Relaxed structures from a DFT study of the reaction MoO2Cl2 → MoO2Cl* + Cl* (dissociative adsorption) on Ru(0001), with a quarter layer of O in hcp hollows (2×2)

They can include metastable forms and reference structures, such as a clean host or a free molecule. Learned potentials proposed many of the starting structures, and made any amorphous part.

A slab (Cl2MoO6Ru64), relaxed in r2SCAN+rVV10 with the first 32 atoms held:
73
Lattice="10.788 0 0 -5.394 9.3427 0 0 0 22.5" pbc="T T F"
Ru 0 1.557 6
Ru 2.697 1.557 6
Ru 5.394 1.557 6
Ru 8.091 1.557 6
Ru -1.348 3.893 6
Ru 1.349 3.893 6
Ru 4.046 3.893 6
Ru 6.743 3.893 6
Ru -2.697 6.229 6
Ru 0 6.229 6
Ru 2.697 6.229 6
Ru 5.394 6.229 6
Ru -4.045 8.564 6
Ru -1.348 8.564 6
Ru 1.349 8.564 6
Ru 4.046 8.564 6
Ru 1.349 0.779 8.126
Ru 4.045 0.779 8.126
Ru 6.743 0.779 8.126
Ru 9.44 0.779 8.126
Ru 0 3.114 8.126
Ru 2.697 3.114 8.126
Ru 5.394 3.114 8.126
Ru 8.091 3.114 8.126
Ru -1.348 5.45 8.126
Ru 1.349 5.45 8.126
Ru 4.046 5.45 8.126
Ru 6.743 5.45 8.126
Ru -2.697 7.786 8.126
Ru 0 7.786 8.126
Ru 2.697 7.786 8.126
Ru 5.394 7.786 8.126
Ru -0.005 1.562 10.237
Ru 5.388 1.567 10.24
Ru 6.717 3.899 10.224
Ru -2.682 6.238 10.222
Ru 2.699 6.226 10.242
Ru 2.694 1.541 10.279
Ru 8.092 1.526 10.263
Ru -1.327 3.915 10.259
Ru 1.321 3.906 10.273
Ru 4.052 3.919 10.278
Ru -0.007 6.203 10.265
Ru 5.387 6.204 10.266
Ru -4.039 8.574 10.281
Ru -1.366 8.589 10.27
Ru 1.365 8.585 10.268
Ru 4.031 8.572 10.278
Ru 2.681 3.134 12.278
Ru 8.089 3.124 12.254
Ru 5.404 3.17 12.329
Ru 6.713 5.376 12.315
Ru 0.01 7.772 12.268
Ru 5.38 7.793 12.344
Ru 2.67 7.903 12.344
Ru 6.832 0.74 12.357
Ru 9.345 0.741 12.357
Ru 1.398 0.765 12.372
Ru 3.997 0.763 12.378
Ru -0.016 3.221 12.362
Ru -1.283 5.404 12.376
Ru 1.234 5.409 12.358
Ru -2.687 7.858 12.369
Ru 4.07 5.378 12.469
O -0.059 1.595 13.482
O 5.456 1.584 13.498
O 2.565 6.308 13.477
O -2.726 6.218 13.579
Cl 2.726 0.034 14.338
O 5.415 7.705 14.431
O 4.502 4.998 14.607
Mo 5.924 6.009 14.552
Cl 7.103 5.443 16.413

A slab (Cl2MoO6Ru64), relaxed in r2SCAN+rVV10 with the first 32 atoms held:
73
Lattice="10.788 0 0 -5.394 9.3427 0 0 0 22.5" pbc="T T F"
Ru 0 1.557 6
Ru 2.697 1.557 6
Ru 5.394 1.557 6
Ru 8.091 1.557 6
Ru -1.348 3.893 6
Ru 1.349 3.893 6
Ru 4.046 3.893 6
Ru 6.743 3.893 6
Ru -2.697 6.229 6
Ru 0 6.229 6
Ru 2.697 6.229 6
Ru 5.394 6.229 6
Ru -4.045 8.564 6
Ru -1.348 8.564 6
Ru 1.349 8.564 6
Ru 4.046 8.564 6
Ru 1.349 0.779 8.126
Ru 4.045 0.779 8.126
Ru 6.743 0.779 8.126
Ru 9.44 0.779 8.126
Ru 0 3.114 8.126
Ru 2.697 3.114 8.126
Ru 5.394 3.114 8.126
Ru 8.091 3.114 8.126
Ru -1.348 5.45 8.126
Ru 1.349 5.45 8.126
Ru 4.046 5.45 8.126
Ru 6.743 5.45 8.126
Ru -2.697 7.786 8.126
Ru 0 7.786 8.126
Ru 2.697 7.786 8.126
Ru 5.394 7.786 8.126
Ru -0.006 1.559 10.216
Ru 5.387 1.562 10.22
Ru -2.699 6.226 10.22
Ru 2.695 6.231 10.221
Ru -1.369 8.579 10.249
Ru 2.695 1.536 10.278
Ru 8.088 1.538 10.284
Ru -1.324 3.9 10.273
Ru 1.326 3.907 10.283
Ru 4.067 3.906 10.279
Ru 6.714 3.899 10.259
Ru -0.003 6.209 10.263
Ru 5.394 6.206 10.27
Ru -4.02 8.569 10.277
Ru 1.362 8.574 10.279
Ru 4.024 8.576 10.277
Ru 2.697 3.118 12.282
Ru 8.085 3.132 12.275
Ru 6.679 5.386 12.345
Ru -0.023 7.781 12.297
Ru 5.382 7.79 12.332
Ru 3.955 0.749 12.357
Ru 6.821 0.746 12.362
Ru 9.346 0.745 12.361
Ru 1.428 0.762 12.356
Ru -0.007 3.214 12.368
Ru 5.392 3.211 12.363
Ru -1.274 5.391 12.356
Ru 1.266 5.396 12.363
Ru 4.129 5.389 12.358
Ru -2.704 7.864 12.371
Ru 2.693 7.885 12.364
O -0.001 1.574 13.473
O 5.384 1.574 13.474
O 2.711 6.209 13.451
O -2.713 6.228 13.642
O 5.276 7.984 14.369
Cl 0.08 7.763 14.59
Mo -3.88 7.406 14.804
O -3.111 8.568 15.733
Cl 6.556 5.546 16.078

A slab (Cl2MoO6Ru64), relaxed in r2SCAN+rVV10 with the first 32 atoms held:
73
Lattice="10.788 0 0 -5.394 9.3427 0 0 0 22.5" pbc="T T F"
Ru 0 1.557 6
Ru 2.697 1.557 6
Ru 5.394 1.557 6
Ru 8.091 1.557 6
Ru -1.348 3.893 6
Ru 1.348 3.893 6
Ru 4.045 3.893 6
Ru 6.743 3.893 6
Ru -2.697 6.228 6
Ru 0 6.228 6
Ru 2.697 6.228 6
Ru 5.394 6.228 6
Ru -4.045 8.564 6
Ru -1.348 8.564 6
Ru 1.348 8.564 6
Ru 4.045 8.564 6
Ru 1.348 0.779 8.126
Ru 4.045 0.779 8.126
Ru 6.743 0.779 8.126
Ru 9.44 0.779 8.126
Ru 0 3.114 8.126
Ru 2.697 3.114 8.126
Ru 5.394 3.114 8.126
Ru 8.091 3.114 8.126
Ru -1.348 5.45 8.126
Ru 1.348 5.45 8.126
Ru 4.045 5.45 8.126
Ru 6.743 5.45 8.126
Ru -2.697 7.786 8.126
Ru 0 7.786 8.126
Ru 2.697 7.786 8.126
Ru 5.394 7.786 8.126
Ru 0.001 1.552 10.226
Ru 5.383 1.554 10.227
Ru -1.332 3.904 10.241
Ru 6.72 3.891 10.219
Ru 2.696 6.218 10.215
Ru 2.693 1.532 10.267
Ru 8.091 1.538 10.279
Ru 1.33 3.911 10.281
Ru 4.068 3.916 10.286
Ru -2.706 6.237 10.253
Ru 0.007 6.211 10.261
Ru 5.389 6.209 10.265
Ru -4.038 8.58 10.278
Ru -1.348 8.587 10.261
Ru 1.362 8.566 10.281
Ru 4.033 8.567 10.277
Ru 9.335 0.731 12.348
Ru 2.696 3.116 12.307
Ru -0.009 3.2 12.34
Ru 5.395 3.201 12.343
Ru 8.087 3.153 12.258
Ru -1.324 5.421 12.312
Ru -2.649 7.828 12.335
Ru -0.021 7.768 12.277
Ru 5.408 7.771 12.319
Ru 6.843 0.718 12.356
Ru 1.392 0.762 12.388
Ru 4.016 0.764 12.388
Ru 1.253 5.397 12.361
Ru 4.125 5.384 12.364
Ru 6.724 5.41 12.387
Ru 2.688 7.864 12.358
O -0.108 1.578 13.472
O 5.508 1.583 13.478
O 2.684 6.207 13.473
O -2.733 4.935 13.922
Cl 2.696 1.651 14.296
O -2.397 7.741 14.445
Mo -3.523 6.429 14.826
Cl 5.255 7.703 14.762
O 7.156 5.92 16.433
